Relaxed structures: Pm-3m Rb3AuO(100) on I41/amd TiO2(112)

2 cells of Rb3AuO(100) on 2 of TiO2(112), with [001] along [11-1]; the film is strained by −0.1% and −2.0% in the plane and +0.5% along its normal. The learned potential PET-MAD placed the film on the substrate, for up to three pairs of terminations. DFT then relaxed up to 6 Å on each side of the interface, with the rest of the substrate held and the rest of the film rigid, and the same atoms of each slab alone.

The interface (10 Au, 74 O, 30 Rb and 32 Ti atoms), relaxed in r2SCAN+rVV10:
146
Lattice="0 5.4594 0 -10.7065 0 0 0 0 60.48" pbc="T T F"
O -5.431 2.22 7.264
O -0.078 2.22 7.264
O -6.616 4.95 7.266
O -1.263 4.95 7.266
Ti -6.478 1.005 8.251
Ti -1.125 1.005 8.251
Ti -5.57 3.733 8.251
Ti -0.217 3.733 8.251
O -10.64 0.151 9.245
O -5.286 0.151 9.245
O -6.759 2.88 9.246
O -1.406 2.88 9.246
O -8.027 0.786 9.506
O -2.674 0.786 9.506
O -9.373 3.515 9.508
O -4.019 3.515 9.508
Ti -8.112 2.453 10.533
Ti -2.759 2.453 10.533
Ti -9.287 5.182 10.53
Ti -3.934 5.182 10.53
O -9.381 1.464 11.499
O -4.028 1.464 11.499
O -8.019 4.193 11.5
O -2.665 4.193 11.5
O -6.716 2.121 11.884
O -1.363 2.121 11.884
O -10.683 4.851 11.882
O -5.33 4.851 11.882
Ti -5.353 1.102 12.845
Ti 0 1.102 12.845
Ti -6.692 3.832 12.845
Ti -1.338 3.832 12.845
O -6.692 0.102 13.818
O -1.338 0.102 13.818
O -5.353 2.831 13.818
O 0 2.831 13.818
O -9.368 0.79 14.205
O -4.015 0.79 14.205
O -8.03 3.52 14.205
O -2.677 3.52 14.205
Ti -9.368 2.519 15.178
Ti -4.015 2.519 15.178
Ti -8.03 5.249 15.178
Ti -2.677 5.249 15.178
O -8.03 1.519 16.151
O -2.677 1.519 16.151
O -9.368 4.249 16.151
O -4.015 4.249 16.151
O -5.353 2.208 16.538
O 0 2.208 16.538
O -6.692 4.937 16.538
O -1.338 4.937 16.538
Ti -6.692 1.207 17.511
Ti -1.338 1.207 17.511
Ti -5.353 3.937 17.511
Ti 0 3.937 17.511
O -5.353 0.207 18.484
O 0 0.207 18.484
O -6.692 2.937 18.484
O -1.338 2.937 18.484
O -8.03 0.895 18.871
O -2.677 0.895 18.871
O -9.368 3.625 18.871
O -4.015 3.625 18.871
Ti -8.03 2.625 19.844
Ti -2.677 2.625 19.844
Ti -9.368 5.354 19.844
Ti -4.015 5.354 19.844
O -9.417 1.619 20.785
O -4.05 1.618 20.781
O -7.985 4.369 20.787
O -2.689 4.339 20.881
O -6.675 2.273 21.191
O -1.364 2.31 21.218
O -5.316 4.986 21.226
O 0.001 4.972 21.225
Ti -0.122 1.276 22.121
Ti -6.607 3.953 22.056
Ti -1.347 4.07 22.232
Ti -5.27 1.221 22.28
O -1.351 0.269 23.172
O -6.597 0.138 23.327
O -9.362 0.826 23.329
O -5.486 2.913 23.292
O -0.03 2.892 23.294
O -8.057 3.573 23.284
O -3.894 0.995 23.367
O -2.547 3.619 23.686
Ti -9.115 2.66 24.323
Ti -8.228 5.381 24.308
Ti -3.982 2.827 24.456
Ti -2.735 5.451 24.781
O -8.185 1.389 25.444
O -9.124 4.116 25.454
O -4.133 4.33 25.499
O -3.472 1.609 25.721
O -1.479 5.346 25.938
Rb -0.967 2.685 26.175
Rb -5.856 0.588 26.649
Rb -9.242 5.437 28.239
Rb -2.942 5.459 28.414
Au -6.038 3.192 28.777
Au -0.693 2.797 29.375
O -8.766 0.131 31.003
Rb -6.071 0.304 31.02
O -3.37 0.149 31.119
Rb -8.576 2.876 31.164
Rb -3.521 2.884 31.223
Rb -0.696 0.118 31.486
Rb -8.734 0.135 33.87
Rb -3.381 0.135 33.87
Au -6.058 2.865 33.87
Au -0.704 2.865 33.87
O -8.734 0.135 36.615
Rb -6.058 0.135 36.615
O -3.381 0.135 36.615
Rb -0.704 0.135 36.615
Rb -8.734 2.865 36.615
Rb -3.381 2.865 36.615
Rb -8.734 0.135 39.36
Rb -3.381 0.135 39.36
Au -6.058 2.865 39.36
Au -0.704 2.865 39.36
O -8.734 0.135 42.105
Rb -6.058 0.135 42.105
O -3.381 0.135 42.105
Rb -0.704 0.135 42.105
Rb -8.734 2.865 42.105
Rb -3.381 2.865 42.105
Rb -8.734 0.135 44.85
Rb -3.381 0.135 44.85
Au -6.058 2.865 44.85
Au -0.704 2.865 44.85
Rb -6.061 0.133 47.289
Rb -3.298 2.868 47.504
O -8.729 0.142 47.577
O -3.393 0.139 47.689
Rb -8.825 2.87 47.659
Rb -0.682 0.135 47.775
Au -5.943 2.876 49.886
Rb -3.62 0.138 50.245
Rb -8.189 0.144 50.305
Au -0.858 2.869 50.335
Rb -0.489 0.135 52.774
O -8.772 0.141 52.897
Rb -8.004 2.874 53.186

The strained slab of Pm-3m Rb3AuO(100) alone (10 Au, 10 O and 30 Rb atoms), relaxed in r2SCAN+rVV10:
50
Lattice="0 5.4594 0 -10.7065 0 0 0 0 40.96" pbc="T T F"
Rb -2.731 2.864 6.699
O -3.472 0.132 7.005
Rb -5.883 0.128 7.141
Rb -2.744 0.14 9.514
Au -6.255 2.858 9.532
Rb -8.982 0.136 9.623
Au -0.569 2.868 9.942
Rb -6.025 0.129 12.017
Rb -3.471 2.863 12.134
O -8.745 0.133 12.18
O -3.372 0.135 12.26
Rb -8.652 2.862 12.351
Rb -0.713 0.13 12.547
Rb -8.728 0.132 14.99
Rb -3.375 0.132 14.99
Au -6.051 2.861 14.99
Au -0.698 2.861 14.99
O -8.728 0.132 17.735
Rb -6.051 0.132 17.735
O -3.375 0.132 17.735
Rb -0.698 0.132 17.735
Rb -8.728 2.861 17.735
Rb -3.375 2.861 17.735
Rb -8.728 0.132 20.479
Rb -3.375 0.132 20.479
Au -6.051 2.861 20.479
Au -0.698 2.861 20.479
O -8.728 0.132 23.224
Rb -6.051 0.132 23.224
O -3.375 0.132 23.224
Rb -0.698 0.132 23.224
Rb -8.728 2.861 23.224
Rb -3.375 2.861 23.224
Rb -8.728 0.132 25.969
Rb -3.375 0.132 25.969
Au -6.051 2.861 25.969
Au -0.698 2.861 25.969
Rb -6.055 0.129 28.409
Rb -3.292 2.864 28.623
O -8.722 0.138 28.697
O -3.386 0.136 28.808
Rb -8.819 2.866 28.778
Rb -0.676 0.131 28.894
Au -5.937 2.872 31.005
Rb -8.183 0.14 31.424
Rb -3.613 0.135 31.364
Au -0.851 2.866 31.455
Rb -0.483 0.132 33.894
O -8.765 0.137 34.016
Rb -7.997 2.87 34.305

The interface (10 Au, 74 O, 30 Rb and 32 Ti atoms), relaxed in r2SCAN+rVV10:
146
Lattice="0 5.4594 0 -10.7065 0 0 0 0 60.48" pbc="T T F"
O -5.431 2.22 7.126
O -0.078 2.22 7.126
O -6.616 4.95 7.127
O -1.263 4.95 7.127
Ti -6.478 1.005 8.113
Ti -1.125 1.005 8.113
Ti -5.57 3.733 8.112
Ti -0.217 3.733 8.112
O -10.64 0.151 9.106
O -5.286 0.151 9.106
O -6.759 2.88 9.107
O -1.406 2.88 9.107
O -8.027 0.786 9.368
O -2.674 0.786 9.368
O -9.373 3.515 9.37
O -4.019 3.515 9.37
Ti -8.112 2.453 10.395
Ti -2.759 2.453 10.395
Ti -9.287 5.182 10.392
Ti -3.934 5.182 10.392
O -9.381 1.464 11.361
O -4.028 1.464 11.361
O -8.019 4.193 11.362
O -2.665 4.193 11.362
O -6.716 2.121 11.745
O -1.363 2.121 11.745
O -10.683 4.851 11.744
O -5.33 4.851 11.744
Ti -5.353 1.102 12.707
Ti 0 1.102 12.707
Ti -6.692 3.832 12.707
Ti -1.338 3.832 12.707
O -6.692 0.102 13.679
O -1.338 0.102 13.679
O -5.353 2.831 13.679
O 0 2.831 13.679
O -9.368 0.79 14.067
O -4.015 0.79 14.067
O -8.03 3.52 14.067
O -2.677 3.52 14.067
Ti -9.368 2.519 15.039
Ti -4.015 2.519 15.039
Ti -8.03 5.249 15.039
Ti -2.677 5.249 15.039
O -8.03 1.519 16.012
O -2.677 1.519 16.012
O -9.368 4.249 16.012
O -4.015 4.249 16.012
O -5.353 2.208 16.4
O 0 2.208 16.4
O -6.692 4.937 16.4
O -1.338 4.937 16.4
Ti -6.692 1.207 17.372
Ti -1.338 1.207 17.372
Ti -5.353 3.937 17.372
Ti 0 3.937 17.372
O -5.353 0.207 18.345
O 0 0.207 18.345
O -6.692 2.937 18.345
O -1.338 2.937 18.345
O -8.03 0.895 18.732
O -2.677 0.895 18.732
O -9.368 3.625 18.732
O -4.015 3.625 18.732
Ti -8.03 2.625 19.705
Ti -2.677 2.625 19.705
Ti -9.368 5.354 19.705
Ti -4.015 5.354 19.705
O -7.984 4.355 20.648
O -9.407 1.607 20.701
O -4.047 1.617 20.667
O -2.668 4.335 20.727
O -6.703 2.253 21.045
O -5.33 4.986 21.047
O -1.374 2.264 21.119
O -0.001 4.986 21.119
Ti -6.606 3.996 21.942
Ti -5.38 1.275 22.007
Ti -0.096 1.275 22.029
Ti -1.316 4.046 22.093
O -6.637 0.186 23.07
O -5.419 2.901 23.054
O -1.358 0.193 23.161
O -0.025 2.927 23.154
O -8.033 3.63 23.176
O -9.407 0.858 23.346
O -4.019 0.865 23.273
O -2.653 3.545 23.438
Ti -9.108 2.77 24.219
Ti -8.138 0.027 24.254
Ti -3.932 2.676 24.303
Ti -2.99 5.371 24.433
O -4.321 4.245 25.178
O -8.027 1.544 25.272
O -9.071 4.225 25.364
O -3.043 1.463 25.455
Rb -0.204 1.407 26.204
Au -1.764 4.23 26.648
Rb -5.01 4.564 27.921
Rb -7.777 2.119 27.997
Rb -2.629 1.654 28.635
O -10.428 1.742 28.749
O -5.284 1.82 28.744
Rb -10.273 4.481 29.094
Rb -10.548 1.745 31.448
Rb -5.426 1.747 31.355
Au -2.471 4.481 31.543
Au -7.946 4.464 31.744
O -10.598 1.747 34.17
Rb -7.921 1.747 34.17
O -5.244 1.747 34.17
Rb -2.568 1.747 34.17
Rb -10.598 4.476 34.17
Rb -5.244 4.476 34.17
Rb -10.598 1.747 36.915
Rb -5.244 1.747 36.915
Au -7.921 4.476 36.915
Au -2.568 4.476 36.915
O -10.598 1.747 39.66
Rb -7.921 1.747 39.66
O -5.244 1.747 39.66
Rb -2.568 1.747 39.66
Rb -10.598 4.476 39.66
Rb -5.244 4.476 39.66
Rb -10.598 1.747 42.405
Rb -5.244 1.747 42.405
Au -7.921 4.476 42.405
Au -2.568 4.476 42.405
O -10.598 1.747 45.15
Rb -7.921 1.747 45.15
O -5.244 1.747 45.15
Rb -2.568 1.747 45.15
Rb -10.598 4.476 45.15
Rb -5.244 4.476 45.15
Au -2.658 4.478 47.729
Rb -10.368 1.742 47.908
Rb -5.375 1.749 47.852
Au -7.878 4.478 47.892
Rb -2.467 1.744 50.001
Rb -5.32 4.482 50.349
O -10.606 1.745 50.594
O -5.063 1.755 50.769
Rb -7.95 1.751 50.937
Rb -10.481 4.478 51.296
Au -7.324 4.489 53.167
Rb -5.21 1.753 53.323

The strained slab of Pm-3m Rb3AuO(100) alone (10 Au, 10 O and 30 Rb atoms), relaxed in r2SCAN+rVV10:
50
Lattice="0 5.4594 0 -10.7065 0 0 0 0 40.32" pbc="T T F"
Rb -10.542 1.767 6.504
Au -1.963 4.503 6.656
Rb -5.138 4.494 8.496
Rb -2.585 1.764 8.894
O -10.392 1.77 9.058
O -5.234 1.764 9.219
Rb -10.656 4.495 9.471
Rb -7.798 1.747 9.826
Rb -4.979 1.786 11.902
Au -2.503 4.503 11.93
Rb -0.01 1.766 11.961
Au -7.992 4.489 12.088
O -10.58 1.764 14.664
Rb -7.904 1.764 14.664
O -5.227 1.764 14.664
Rb -2.55 1.764 14.664
Rb -10.58 4.493 14.664
Rb -5.227 4.493 14.664
Rb -10.58 1.764 17.408
Rb -5.227 1.764 17.408
Au -7.904 4.493 17.408
Au -2.55 4.493 17.408
O -10.58 1.764 20.153
Rb -7.904 1.764 20.153
O -5.227 1.764 20.153
Rb -2.55 1.764 20.153
Rb -10.58 4.493 20.153
Rb -5.227 4.493 20.153
Rb -10.58 1.764 22.898
Rb -5.227 1.764 22.898
Au -7.904 4.493 22.898
Au -2.55 4.493 22.898
O -10.58 1.764 25.643
Rb -7.904 1.764 25.643
O -5.227 1.764 25.643
Rb -2.55 1.764 25.643
Rb -10.58 4.493 25.643
Rb -5.227 4.493 25.643
Au -2.64 4.495 28.223
Rb -5.358 1.766 28.345
Rb -10.35 1.759 28.402
Au -7.86 4.495 28.385
Rb -2.45 1.761 30.494
Rb -5.302 4.498 30.842
O -10.589 1.762 31.087
O -5.045 1.772 31.262
Rb -7.933 1.768 31.43
Rb -10.464 4.495 31.79
Au -7.307 4.506 33.66
Rb -5.192 1.77 33.816
